Relaxed structures: Pm-3m TmTl(100) on I4/mmm Ba4As2O(001)

2 cells of TmTl(100) on 1 of Ba4As2O(001), with [01-1] along [010]; the film is strained by −2.0% and −2.0% in the plane and +4.6% along its normal. The learned potential PET-MAD placed the film on the substrate, for up to three pairs of terminations. DFT then relaxed up to 6 Å on each side of the interface, with the rest of the substrate held and the rest of the film rigid, and the same atoms of each slab alone.

The interface (6 As, 12 Ba, 3 O, 8 Tl and 8 Tm atoms), relaxed in r2SCAN+rVV10:
37
Lattice="5.1361 0 0 0 5.1361 0 0 0 53.76" pbc="T T F"
Ba 0.001 0.014 6.793
As 2.565 2.566 7.526
O 0.003 0.004 9.357
Ba 2.565 0.003 9.769
Ba 5.133 2.574 9.773
As 2.568 2.568 12.263
Ba 0 0 12.941
Ba 2.568 2.568 15.523
As 0 0 16.201
Ba 2.568 0 18.543
Ba 0 2.568 18.543
O 2.568 2.568 18.543
As 0 0 20.884
Ba 2.568 2.568 21.562
Ba 0 0 24.144
As 2.568 2.568 24.823
Ba 5.134 2.563 27.185
Ba 2.566 5.131 27.184
O 5.134 5.131 27.301
As 2.565 2.559 29.579
Ba 5.133 5.128 30.119
Tm 2.56 2.547 32.425
Tm 5.121 5.103 33.619
Tl 5.12 2.534 35.139
Tl 2.553 5.1 35.139
Tm 2.552 2.531 36.971
Tm 5.121 5.101 37.156
Tl 5.12 2.532 39.024
Tl 2.552 5.1 39.024
Tm 2.552 2.532 40.962
Tm 5.12 5.1 40.962
Tl 5.122 2.535 42.986
Tl 2.554 5.103 42.986
Tm 2.552 2.53 44.933
Tm 5.12 5.098 44.933
Tl 5.122 2.526 46.773
Tl 2.554 5.094 46.773

The strained slab of Pm-3m TmTl(100) alone (8 Tl and 8 Tm atoms), relaxed in r2SCAN+rVV10:
16
Lattice="5.1361 0 0 0 5.1361 0 0 0 26.88" pbc="T T F"
Tm 2.55 2.522 6.705
Tm 5.118 5.09 6.704
Tl 5.118 2.523 8.63
Tl 2.55 5.091 8.63
Tm 2.55 2.523 10.597
Tm 5.118 5.091 10.597
Tl 5.118 2.524 12.576
Tl 2.55 5.092 12.576
Tm 2.55 2.524 14.514
Tm 5.118 5.092 14.514
Tl 5.12 2.528 16.538
Tl 2.552 5.096 16.538
Tm 2.55 2.522 18.486
Tm 5.117 5.091 18.486
Tl 5.12 2.519 20.325
Tl 2.552 5.087 20.325

The interface (6 As, 12 Ba, 3 O, 8 Tl and 8 Tm atoms), relaxed in r2SCAN+rVV10:
37
Lattice="5.1361 0 0 0 5.1361 0 0 0 53.76" pbc="T T F"
Ba 0.001 0.014 6.89
As 2.565 2.566 7.623
O 0.003 0.004 9.454
Ba 2.565 0.003 9.866
Ba 5.133 2.574 9.87
As 2.568 2.568 12.36
Ba 0 0 13.039
Ba 2.568 2.568 15.62
As 0 0 16.299
Ba 2.568 0 18.64
Ba 0 2.568 18.64
O 2.568 2.568 18.64
As 0 0 20.981
Ba 2.568 2.568 21.66
Ba 0 0 24.241
As 2.568 2.568 24.92
O 0.03 0 27.097
Ba 5.114 2.567 27.244
Ba 2.588 5.134 27.24
As 2.53 2.563 29.626
Ba 0.262 0.005 30.335
Tl 1.872 2.512 32.535
Tl 3.925 5.031 33.257
Tm 4.109 2.465 34.837
Tm 1.399 5.044 34.804
Tl 1.493 2.473 36.698
Tl 3.992 5.036 36.773
Tm 4.018 2.469 38.703
Tm 1.45 5.037 38.703
Tl 1.45 2.469 40.642
Tl 4.018 5.037 40.642
Tm 4.019 2.467 42.657
Tm 1.451 5.035 42.657
Tl 1.448 2.464 44.761
Tl 4.016 5.032 44.761
Tm 4.016 2.458 46.647
Tm 1.448 5.026 46.647

The strained slab of Pm-3m TmTl(100) alone (8 Tl and 8 Tm atoms), relaxed in r2SCAN+rVV10:
16
Lattice="5.1361 0 0 0 5.1361 0 0 0 26.88" pbc="T T F"
Tl 1.491 2.456 6.722
Tl 4.059 5.024 6.722
Tm 4.059 2.456 8.504
Tm 1.491 5.024 8.504
Tl 1.491 2.457 10.42
Tl 4.059 5.025 10.42
Tm 4.059 2.457 12.379
Tm 1.492 5.024 12.379
Tl 1.492 2.457 14.318
Tl 4.059 5.024 14.318
Tm 4.061 2.454 16.333
Tm 1.493 5.022 16.333
Tl 1.489 2.452 18.437
Tl 4.057 5.02 18.437
Tm 4.057 2.446 20.323
Tm 1.489 5.013 20.323
